Relaxed structures from a DFT study of the reaction H(g) + Cl* → HCl(g) (abstraction by a radical) at a surface Ge atom on Cl-covered Ge(001)-2×1

They can include metastable forms and reference structures, such as a clean host or a free molecule. Learned potentials proposed many of the starting structures, and made any amorphous part.

A slab (Cl16Ge112H32), relaxed in r2SCAN+rVV10 with the first 64 atoms held:
160
Lattice="16.001 0 0 0 16.001 0 0 0 27.5" pbc="T T F"
H 2 0.829 6
H 6 0.829 6
H 10.001 0.829 6
H 14.001 0.829 6
H 2 3.171 6
H 6 3.171 6
H 10.001 3.171 6
H 14.001 3.171 6
H 2 4.829 6
H 6 4.829 6
H 10.001 4.829 6
H 14.001 4.829 6
H 2 7.171 6
H 6 7.171 6
H 10.001 7.171 6
H 14.001 7.171 6
H 2 8.83 6
H 6 8.83 6
H 10.001 8.83 6
H 14.001 8.83 6
H 2 11.172 6
H 6 11.172 6
H 10.001 11.172 6
H 14.001 11.172 6
H 2 12.83 6
H 6 12.83 6
H 10.001 12.83 6
H 14.001 12.83 6
H 2 15.172 6
H 6 15.172 6
H 10.001 15.172 6
H 14.001 15.172 6
Ge 2 2 7
Ge 6 2 7
Ge 10.001 2 7
Ge 14.001 2 7
Ge 2 6 7
Ge 6 6 7
Ge 10.001 6 7
Ge 14.001 6 7
Ge 2 10.001 7
Ge 6 10.001 7
Ge 10.001 10.001 7
Ge 14.001 10.001 7
Ge 2 14.001 7
Ge 6 14.001 7
Ge 10.001 14.001 7
Ge 14.001 14.001 7
Ge 0 2 8.414
Ge 4 2 8.414
Ge 8.001 2 8.414
Ge 12.001 2 8.414
Ge 0 6 8.414
Ge 4 6 8.414
Ge 8.001 6 8.414
Ge 12.001 6 8.414
Ge 0 10.001 8.414
Ge 4 10.001 8.414
Ge 8.001 10.001 8.414
Ge 12.001 10.001 8.414
Ge 0 14.001 8.414
Ge 4 14.001 8.414
Ge 8.001 14.001 8.414
Ge 12.001 14.001 8.414
Ge 4.028 0 9.823
Ge 7.973 0 9.823
Ge 12.028 0 9.823
Ge 15.974 0 9.823
Ge 4.027 4 9.823
Ge 7.973 4.001 9.823
Ge 12.028 4 9.823
Ge 15.973 4 9.823
Ge 4.027 8 9.823
Ge 7.973 8.001 9.823
Ge 12.028 8 9.823
Ge 15.974 8.001 9.823
Ge 4.027 12.001 9.823
Ge 7.973 12.001 9.823
Ge 12.028 12 9.823
Ge 15.974 12.001 9.823
Ge 2 0 11.16
Ge 10 0 11.16
Ge 2 4 11.16
Ge 10 4 11.16
Ge 2 8.001 11.16
Ge 10.001 8.001 11.16
Ge 2 12.001 11.16
Ge 10 12.001 11.16
Ge 6 0 11.309
Ge 14.001 0 11.309
Ge 6 4 11.309
Ge 14.001 4 11.309
Ge 6 8.001 11.309
Ge 14.001 8 11.309
Ge 6 12.001 11.309
Ge 14.001 12.001 11.309
Ge 2 2 12.536
Ge 10.001 2 12.536
Ge 2 6.001 12.536
Ge 10.001 6 12.536
Ge 2 10.001 12.536
Ge 10.001 10.001 12.536
Ge 2 14.001 12.536
Ge 10 14.001 12.536
Ge 6 2 12.766
Ge 14.001 2 12.766
Ge 6 6 12.766
Ge 14.001 6 12.766
Ge 6 10.001 12.766
Ge 14.001 10 12.766
Ge 6 14.001 12.766
Ge 14.001 14.001 12.766
Ge 0.089 2 14.079
Ge 3.911 2 14.079
Ge 8.09 2.001 14.079
Ge 11.911 2 14.079
Ge 0.089 5.999 14.079
Ge 3.91 6 14.079
Ge 8.09 6.001 14.079
Ge 11.911 6.001 14.079
Ge 0.089 10 14.079
Ge 3.911 10.001 14.08
Ge 8.09 10.001 14.079
Ge 11.911 10.001 14.079
Ge 0.089 14 14.079
Ge 3.911 14.001 14.08
Ge 8.09 14.001 14.079
Ge 11.911 14.001 14.079
Ge 0.739 -0.001 15.334
Ge 3.261 0 15.335
Ge 8.74 0 15.335
Ge 11.261 0 15.335
Ge 0.739 3.999 15.335
Ge 3.261 4 15.335
Ge 8.739 4 15.335
Ge 11.261 4.001 15.335
Ge 0.739 7.999 15.334
Ge 3.26 8.001 15.334
Ge 8.739 8 15.335
Ge 11.261 8.001 15.335
Ge 0.738 12 15.335
Ge 3.26 12.001 15.336
Ge 8.74 12.001 15.334
Ge 11.261 12.001 15.335
Cl 0 0 17.353
Cl 3.999 0 17.355
Cl 8.001 0.001 17.354
Cl 11.999 0 17.355
Cl 0.003 4 17.356
Cl 3.998 4.001 17.355
Cl 8.001 4.001 17.355
Cl 11.999 4.001 17.354
Cl -0.001 8 17.353
Cl 4 8.001 17.353
Cl 8.002 8.001 17.355
Cl 11.998 8.001 17.356
Cl 0.001 12 17.355
Cl 3.996 12.002 17.356
Cl 8.001 12 17.353
Cl 11.999 12.001 17.354

A slab (Cl15Ge112H32, net moment 1 μB), relaxed in r2SCAN+rVV10 with the first 64 atoms held:
159
Lattice="16.001 0 0 0 16.001 0 0 0 27.5" pbc="T T F"
H 2 0.829 6
H 6 0.829 6
H 10.001 0.829 6
H 14.001 0.829 6
H 2 3.171 6
H 6 3.171 6
H 10.001 3.171 6
H 14.001 3.171 6
H 2 4.829 6
H 6 4.829 6
H 10.001 4.829 6
H 14.001 4.829 6
H 2 7.171 6
H 6 7.171 6
H 10.001 7.171 6
H 14.001 7.171 6
H 2 8.83 6
H 6 8.83 6
H 10.001 8.83 6
H 14.001 8.83 6
H 2 11.172 6
H 6 11.172 6
H 10.001 11.172 6
H 14.001 11.172 6
H 2 12.83 6
H 6 12.83 6
H 10.001 12.83 6
H 14.001 12.83 6
H 2 15.172 6
H 6 15.172 6
H 10.001 15.172 6
H 14.001 15.172 6
Ge 2 2 7
Ge 6 2 7
Ge 10.001 2 7
Ge 14.001 2 7
Ge 2 6 7
Ge 6 6 7
Ge 10.001 6 7
Ge 14.001 6 7
Ge 2 10.001 7
Ge 6 10.001 7
Ge 10.001 10.001 7
Ge 14.001 10.001 7
Ge 2 14.001 7
Ge 6 14.001 7
Ge 10.001 14.001 7
Ge 14.001 14.001 7
Ge 0 2 8.414
Ge 4 2 8.414
Ge 8.001 2 8.414
Ge 12.001 2 8.414
Ge 0 6 8.414
Ge 4 6 8.414
Ge 8.001 6 8.414
Ge 12.001 6 8.414
Ge 0 10.001 8.414
Ge 4 10.001 8.414
Ge 8.001 10.001 8.414
Ge 12.001 10.001 8.414
Ge 0 14.001 8.414
Ge 4 14.001 8.414
Ge 8.001 14.001 8.414
Ge 12.001 14.001 8.414
Ge 4.027 0 9.822
Ge 7.972 0 9.822
Ge 12.027 0 9.823
Ge 15.973 0 9.823
Ge 4.029 4.001 9.824
Ge 7.975 4 9.823
Ge 12.028 4.001 9.824
Ge 15.973 4 9.822
Ge 4.028 8 9.821
Ge 7.973 8.001 9.822
Ge 12.03 8 9.821
Ge 15.973 8.001 9.822
Ge 4.029 12 9.824
Ge 7.974 12.001 9.823
Ge 12.028 11.999 9.824
Ge 15.973 12.001 9.822
Ge 2 0 11.159
Ge 9.999 0 11.159
Ge 2 4 11.159
Ge 9.999 4 11.164
Ge 2 8.001 11.158
Ge 10.002 8 11.156
Ge 2 12.002 11.159
Ge 9.999 12 11.164
Ge 5.999 0 11.308
Ge 14 0 11.309
Ge 6.003 4.001 11.31
Ge 14.001 4.001 11.31
Ge 5.999 8.001 11.307
Ge 14.002 8 11.309
Ge 6.003 12.001 11.31
Ge 14.002 12 11.31
Ge 1.999 2 12.535
Ge 9.998 1.998 12.537
Ge 1.999 6 12.533
Ge 10.006 6.008 12.538
Ge 1.999 10.001 12.533
Ge 10.007 9.992 12.537
Ge 1.999 14.001 12.535
Ge 9.998 14.002 12.537
Ge 6 1.999 12.765
Ge 14 2 12.766
Ge 6.008 6.003 12.765
Ge 14.001 6.002 12.767
Ge 6.008 9.998 12.765
Ge 14.001 9.999 12.767
Ge 6.001 14.002 12.765
Ge 14 14.001 12.766
Ge 0.089 2 14.079
Ge 3.91 2 14.077
Ge 8.087 2.001 14.082
Ge 11.91 2 14.078
Ge 0.091 6.001 14.08
Ge 3.914 5.998 14.07
Ge 8.093 6.038 14.085
Ge 11.913 6.005 14.082
Ge 0.091 9.999 14.08
Ge 3.914 10.004 14.07
Ge 8.093 9.965 14.084
Ge 11.914 9.996 14.083
Ge 0.089 14 14.079
Ge 3.911 14.001 14.077
Ge 8.088 14.002 14.082
Ge 11.91 14.001 14.078
Ge 0.74 0 15.334
Ge 3.261 0 15.333
Ge 8.74 0 15.338
Ge 11.262 0 15.335
Ge 0.739 4 15.334
Ge 3.261 4.001 15.331
Ge 8.735 4.017 15.313
Ge 11.256 4.002 15.328
Ge 0.749 8 15.337
Ge 3.27 8.001 15.321
Ge 11.242 8.001 15.338
Ge 0.74 12 15.334
Ge 3.262 12 15.331
Ge 8.735 11.985 15.312
Ge 11.256 12 15.328
Ge 8.712 8.002 15.427
Cl 8.001 4.056 17.34
Cl 4.046 8.001 17.331
Cl 12.073 8.002 17.329
Cl 8 11.944 17.338
Cl 0.002 0 17.354
Cl 4.001 0.001 17.353
Cl 8.005 -0.001 17.359
Cl 12.003 0.001 17.354
Cl 0.002 4 17.354
Cl 3.999 4.003 17.352
Cl 11.983 3.999 17.352
Cl 0.033 8 17.364
Cl 0.003 12 17.354
Cl 3.999 12 17.352
Cl 11.984 12.002 17.352
